Relaxed structures: Cu2SnBr6

Sheets with different numbers of (0001) layers were taken from layered Cu2SnBr6, stacked as in the bulk. Indices refer to the conventional cell of the ordered crystal (R-3). Each sheet stands free in vacuum, and its atoms and in-plane lattice relaxed.

Cu2SnBr6 (R-3), relaxed in rVV10 (our DFT code):
{"group": "R-3", "cell": {"a": 6.762, "c": 18.97}, "sites": [["Br", "18f", 0.0079, 0.3549, 0.2492], ["Cu", "6c", 0, 0, 0.2564], ["Sn", "3a", 0, 0, 0]]}

Cu2SnBr6 (R-3), relaxed in r2SCAN+D3(BJ) (our DFT code):
{"group": "R-3", "cell": {"a": 6.683, "c": 18.844}, "sites": [["Br", "18f", 0.001, 0.3505, 0.7488], ["Cu", "6c", 0, 0, 0.2614], ["Sn", "3a", 0, 0, 0]]}

A sheet of Cu2SnBr6 (R-3), 1 layer, relaxed in HSE06+D3 (VASP):
9
Lattice="6.7785 0 0 -3.3893 5.8704 0 0 0 16.1902" pbc="T T F"
Br 4.646 0.045 6.542
Br 1.106 1.825 6.542
Br 4.417 4.001 6.542
Cu 0 3.914 6.844
Sn 0 0 8.095
Cu 3.389 1.957 9.347
Br -1.027 1.87 9.648
Br 2.284 4.046 9.648
Br -1.256 5.825 9.648

A sheet of Cu2SnBr6 (R-3), 1 layer, relaxed in rVV10 (our DFT code):
9
Lattice="6.7751 0 0 -3.3876 5.8674 0 0 0 16.1902" pbc="T T F"
Br 4.545 0.104 6.498
Br 1.206 1.88 6.498
Br 4.412 3.884 6.498
Cu 0 3.912 6.741
Sn 0 0 8.095
Cu 3.388 1.956 9.45
Br -1.025 1.984 9.692
Br 2.182 3.988 9.692
Br -1.157 5.763 9.692

A sheet of Cu2SnBr6 (R-3), 1 layer, relaxed in r2SCAN+D3(BJ) (our DFT code):
9
Lattice="6.7105 0 0 -3.3552 5.8114 0 0 0 16.1902" pbc="T T F"
Br 4.54 0.064 6.546
Br 1.141 1.848 6.546
Br 4.385 3.899 6.546
Cu 0 3.874 6.881
Sn 0 0 8.095
Cu 3.355 1.937 9.309
Br -1.029 1.912 9.644
Br 2.214 3.964 9.644
Br -1.185 5.747 9.644

A sheet of Cu2SnBr6 (R-3), 2 layers, relaxed in HSE06+D3 (VASP):
18
Lattice="6.7696 0 0 -3.3848 5.8626 0 0 0 22.5085" pbc="T T F"
Br 4.635 0.049 6.437
Br 1.11 1.824 6.437
Br 4.409 3.99 6.437
Cu 0 3.908 6.749
Sn 0 0 7.982
Cu 3.385 1.954 9.318
Br -1.014 1.877 9.537
Br 2.266 4.046 9.537
Br -1.252 5.803 9.537
Br 4.399 0.077 12.971
Br 1.252 2.014 12.971
Br 4.503 3.771 12.971
Cu 0 0 13.191
Sn 3.385 1.954 14.527
Cu 0 3.908 15.759
Br 2.275 0.131 16.071
Br 5.519 1.905 16.071
Br 2.36 3.827 16.071

A sheet of Cu2SnBr6 (R-3), 2 layers, relaxed in rVV10 (our DFT code):
18
Lattice="6.7627 0 0 -3.3813 5.8567 0 0 0 22.5085" pbc="T T F"
Br 4.523 0.114 6.476
Br 1.219 1.883 6.476
Br 4.402 3.86 6.476
Cu 0 3.904 6.708
Sn 0 0 8.066
Cu 3.381 1.952 9.55
Br -1.008 1.992 9.682
Br 2.161 3.987 9.682
Br -1.152 5.734 9.682
Br 1.152 2.075 12.826
Br -2.161 3.821 12.826
Br 1.008 5.817 12.826
Cu 0 0 12.958
Sn 3.381 1.952 14.442
Cu 0 3.904 15.801
Br 2.162 0.07 16.033
Br 5.621 1.838 16.033
Br 2.36 3.949 16.033

A sheet of Cu2SnBr6 (R-3), 2 layers, relaxed in r2SCAN+D3(BJ) (our DFT code):
18
Lattice="6.6967 0 0 -3.3484 5.7995 0 0 0 22.5085" pbc="T T F"
Br 4.525 0.07 6.561
Br 1.147 1.845 6.561
Br 4.373 3.884 6.561
Cu 0 3.866 6.909
Sn 0 0 8.096
Cu 3.348 1.933 9.471
Br -1.008 1.919 9.658
Br 2.19 3.967 9.658
Br -1.183 5.713 9.658
Br 4.356 0.014 12.85
Br 1.183 2.02 12.85
Br 4.506 3.765 12.85
Cu 0 0 13.038
Sn 3.348 1.933 14.413
Cu 0 3.866 15.599
Br 2.202 0.088 15.948
Br 5.52 1.863 15.948
Br 2.324 3.849 15.948

A sheet of Cu2SnBr6 (R-3), 3 layers, relaxed in HSE06+D3 (VASP):
27
Lattice="6.7624 0 0 -3.3812 5.8564 0 0 0 28.8269" pbc="T T F"
Br 4.629 0.053 6.336
Br 1.113 1.821 6.336
Br 4.402 3.982 6.336
Cu 0 3.904 6.649
Sn 0 0 7.881
Cu 3.381 1.952 9.22
Br -1.011 1.878 9.437
Br 2.26 4.042 9.437
Br -1.249 5.793 9.437
Br 4.392 0.071 12.866
Br 1.247 2.017 12.866
Br 4.504 3.768 12.866
Cu 0 0 13.089
Sn 3.381 1.952 14.413
Cu 0 3.904 15.738
Br 2.258 0.136 15.961
Br 5.515 1.887 15.961
Br 2.37 3.833 15.961
Br 1.011 2.026 19.39
Br -2.132 3.968 19.39
Br 1.121 5.719 19.39
Cu 3.381 1.952 19.607
Sn 0 3.904 20.946
Cu 0 0 22.178
Br -1.113 2.083 22.491
Br 2.134 3.851 22.491
Br -1.021 5.779 22.491

A sheet of Cu2SnBr6 (R-3), 3 layers, relaxed in rVV10 (our DFT code):
27
Lattice="6.7689 0 0 -3.3844 5.862 0 0 0 28.8269" pbc="T T F"
Br 4.528 0.112 6.523
Br 1.217 1.884 6.523
Br 4.408 3.866 6.523
Cu 0 3.908 6.772
Sn 0 0 8.108
Cu 3.384 1.954 9.581
Br -1.01 1.993 9.716
Br 2.163 3.99 9.716
Br -1.153 5.74 9.716
Br 1.144 2.08 12.824
Br -2.155 3.831 12.824
Br 1.011 5.813 12.824
Cu 0 0 12.975
Sn 3.384 1.954 14.413
Cu 0 3.908 15.852
Br 2.155 0.077 16.003
Br 5.625 1.828 16.003
Br 2.374 3.957 16.003
Br 1.01 1.915 19.111
Br -2.232 4.03 19.111
Br 1.221 5.78 19.111
Cu 3.384 1.954 19.246
Sn 0 3.908 20.719
Cu 0 0 22.055
Br 2.361 0.042 22.304
Br 5.552 2.024 22.304
Br 2.241 3.796 22.304

A sheet of Cu2SnBr6 (R-3), 3 layers, relaxed in r2SCAN+D3(BJ) (our DFT code):
27
Lattice="6.6917 0 0 -3.3458 5.7952 0 0 0 28.8269" pbc="T T F"
Br 4.521 0.072 6.58
Br 1.148 1.844 6.58
Br 4.368 3.879 6.58
Cu 0 3.863 6.929
Sn 0 0 8.116
Cu 3.346 1.932 9.491
Br -1.006 1.919 9.678
Br 2.187 3.965 9.678
Br -1.181 5.707 9.678
Br 4.352 0.009 12.866
Br 1.177 2.021 12.866
Br 4.508 3.765 12.866
Cu 0 0 13.064
Sn 3.346 1.932 14.413
Cu 0 3.863 15.763
Br 2.184 0.099 15.961
Br 5.514 1.842 15.961
Br 2.339 3.855 15.961
Br 1.006 1.944 19.149
Br -2.165 3.952 19.149
Br 1.159 5.694 19.149
Cu 3.346 1.932 19.336
Sn 0 3.863 20.711
Cu 0 0 21.898
Br -1.148 2.02 22.247
Br 2.171 3.791 22.247
Br -1.023 5.779 22.247

A sheet of Cu2SnBr6 (R-3), 4 layers, relaxed in HSE06+D3 (VASP):
36
Lattice="6.7594 0 0 -3.3797 5.8538 0 0 0 35.1452" pbc="T T F"
Br 4.626 0.055 6.214
Br 1.114 1.82 6.214
Br 4.399 3.979 6.214
Cu 0 3.903 6.516
Sn 0 0 7.761
Cu 3.38 1.951 9.095
Br -1.011 1.878 9.317
Br 2.259 4.04 9.317
Br -1.248 5.79 9.317
Br 4.39 0.071 12.766
Br 1.246 2.017 12.766
Br 4.503 3.766 12.766
Cu 0 0 12.991
Sn 3.38 1.951 14.315
Cu 0 3.903 15.638
Br 2.256 0.136 15.863
Br 5.514 1.885 15.863
Br 2.37 3.832 15.863
Br 1.01 2.022 19.282
Br -2.134 3.968 19.282
Br 1.124 5.718 19.282
Cu 3.38 1.951 19.508
Sn 0 3.903 20.83
Cu 0 0 22.154
Br -1.123 2.088 22.379
Br 2.134 3.837 22.379
Br -1.01 5.783 22.379
Br 4.628 0.064 25.828
Br 1.121 1.814 25.828
Br 4.39 3.976 25.828
Cu 0 3.903 26.051
Sn 0 0 27.384
Cu 3.38 1.951 28.629
Br -1.019 1.875 28.931
Br 2.266 4.034 28.931
Br -1.247 5.799 28.931

A sheet of Cu2SnBr6 (R-3), 4 layers, relaxed in rVV10 (our DFT code):
36
Lattice="6.7686 0 0 -3.3843 5.8618 0 0 0 35.1452" pbc="T T F"
Br 4.53 0.111 6.549
Br 1.216 1.883 6.549
Br 4.407 3.867 6.549
Cu 0 3.908 6.799
Sn 0 0 8.133
Cu 3.384 1.954 9.607
Br -1.01 1.992 9.74
Br 2.164 3.991 9.74
Br -1.154 5.741 9.74
Br 1.145 2.08 12.849
Br -2.156 3.83 12.849
Br 1.011 5.814 12.849
Cu 0 0 13.002
Sn 3.384 1.954 14.438
Cu 0 3.908 15.88
Br 2.156 0.078 16.026
Br 5.624 1.828 16.026
Br 2.374 3.956 16.026
Br 1.01 1.906 19.119
Br -2.239 4.034 19.119
Br 1.229 5.784 19.119
Cu 3.384 1.954 19.265
Sn 0 3.908 20.707
Cu 0 0 22.144
Br 2.374 0.048 22.296
Br 5.54 2.031 22.296
Br 2.239 3.782 22.296
Br 4.538 0.121 25.405
Br 1.22 1.871 25.405
Br 4.395 3.87 25.405
Cu 0 3.908 25.538
Sn 0 0 27.012
Cu 3.384 1.954 28.346
Br -1.023 1.995 28.596
Br 2.168 3.979 28.596
Br -1.145 5.75 28.596

A sheet of Cu2SnBr6 (R-3), 4 layers, relaxed in r2SCAN+D3(BJ) (our DFT code):
36
Lattice="6.6894 0 0 -3.3447 5.7932 0 0 0 35.1452" pbc="T T F"
Br 4.519 0.073 6.591
Br 1.149 1.843 6.591
Br 4.366 3.877 6.591
Cu 0 3.862 6.939
Sn 0 0 8.127
Cu 3.345 1.931 9.503
Br -1.005 1.919 9.691
Br 2.185 3.964 9.691
Br -1.181 5.704 9.691
Br 4.35 0.009 12.882
Br 1.177 2.022 12.882
Br 4.507 3.763 12.882
Cu 0 0 13.079
Sn 3.345 1.931 14.43
Cu 0 3.862 15.782
Br 2.182 0.099 15.978
Br 5.512 1.841 15.978
Br 2.339 3.854 15.978
Br 1.006 1.94 19.167
Br -2.168 3.953 19.167
Br 1.162 5.694 19.167
Cu 3.345 1.931 19.364
Sn 0 3.862 20.715
Cu 0 0 22.066
Br -1.162 2.03 22.263
Br 2.168 3.772 22.263
Br -1.006 5.785 22.263
Br 4.525 0.089 25.454
Br 1.159 1.83 25.454
Br 4.35 3.874 25.454
Cu 0 3.862 25.642
Sn 0 0 27.018
Cu 3.345 1.931 28.206
Br -1.022 1.916 28.554
Br 2.196 3.951 28.554
Br -1.175 5.72 28.554
